Relaxed structures from a DFT study of gaseous SiF(NMe2)2; name: bis(dimethylamido)fluorosilicon

They can include metastable forms and fragments. An ion may have rearranged or come apart. Learned potentials proposed many of the starting structures.

The neutral form of SiF(NMe2)2 (4 C, 1 F, 12 H, 2 N and 1 Si atoms, doublet), relaxed in ωB97X-D3(BJ):
20
pbc="F F F"
Si -0.045 -1.199 -0.262
F -1.39 -1.902 -0.837
C 0.019 1.33 -1.427
N 0.6 0.004 -1.292
C 1.644 -0.281 -2.26
H 0.784 2.115 -1.281
H -0.772 1.476 -0.678
H -0.426 1.474 -2.43
H 2.043 -1.295 -2.101
H 2.481 0.434 -2.162
H 1.266 -0.22 -3.298
C -1.677 -0.928 1.99
N -0.558 -0.451 1.196
C 0.318 0.46 1.913
H -2.301 -1.612 1.4
H -2.308 -0.08 2.313
H -1.336 -1.459 2.9
H -0.231 1.374 2.208
H 1.162 0.76 1.275
H 0.725 0 2.833

The cation of SiF(NMe2)2 (4 C, 1 F, 12 H, 2 N and 1 Si atoms, charge +1, singlet), relaxed in ωB97X-D3(BJ):
20
pbc="F F F"
Si -0.165 -0.826 -0.232
F -0.46 -2.302 -0.646
C 0.591 1.571 -1.349
N 0.562 0.099 -1.37
C 1.241 -0.499 -2.538
H 1.619 1.932 -1.193
H -0.058 1.968 -0.557
H 0.22 1.948 -2.313
H 1.181 -1.595 -2.508
H 2.3 -0.201 -2.539
H 0.762 -0.143 -3.462
C -1.584 -1.226 2.054
N -0.624 -0.409 1.282
C -0.125 0.772 2.006
H -1.914 -2.097 1.471
H -2.462 -0.615 2.311
H -1.104 -1.581 2.978
H -0.936 1.5 2.157
H 0.698 1.251 1.46
H 0.258 0.452 2.987

The anion of SiF(NMe2)2 (4 C, 1 F, 12 H, 2 N and 1 Si atoms, charge -1, singlet), relaxed in ωB97X-D3(BJ):
20
pbc="F F F"
Si -0.962 -0.52 0.782
F -2.382 0.138 0.122
C 1.352 0.996 1.053
N -0.061 1.08 0.774
C -0.675 2.158 1.511
H 1.794 0.156 0.494
H 1.582 0.835 2.135
H 1.877 1.927 0.749
H -1.751 2.205 1.285
H -0.227 3.137 1.238
H -0.566 2.055 2.619
C -0.036 -2.625 -0.841
N -0.163 -1.204 -0.669
C 0.015 -0.468 -1.894
H 0.98 -2.915 -1.191
H -0.757 -3.039 -1.585
H -0.222 -3.132 0.121
H 1.028 -0.627 -2.329
H -0.719 -0.763 -2.679
H -0.108 0.607 -1.695
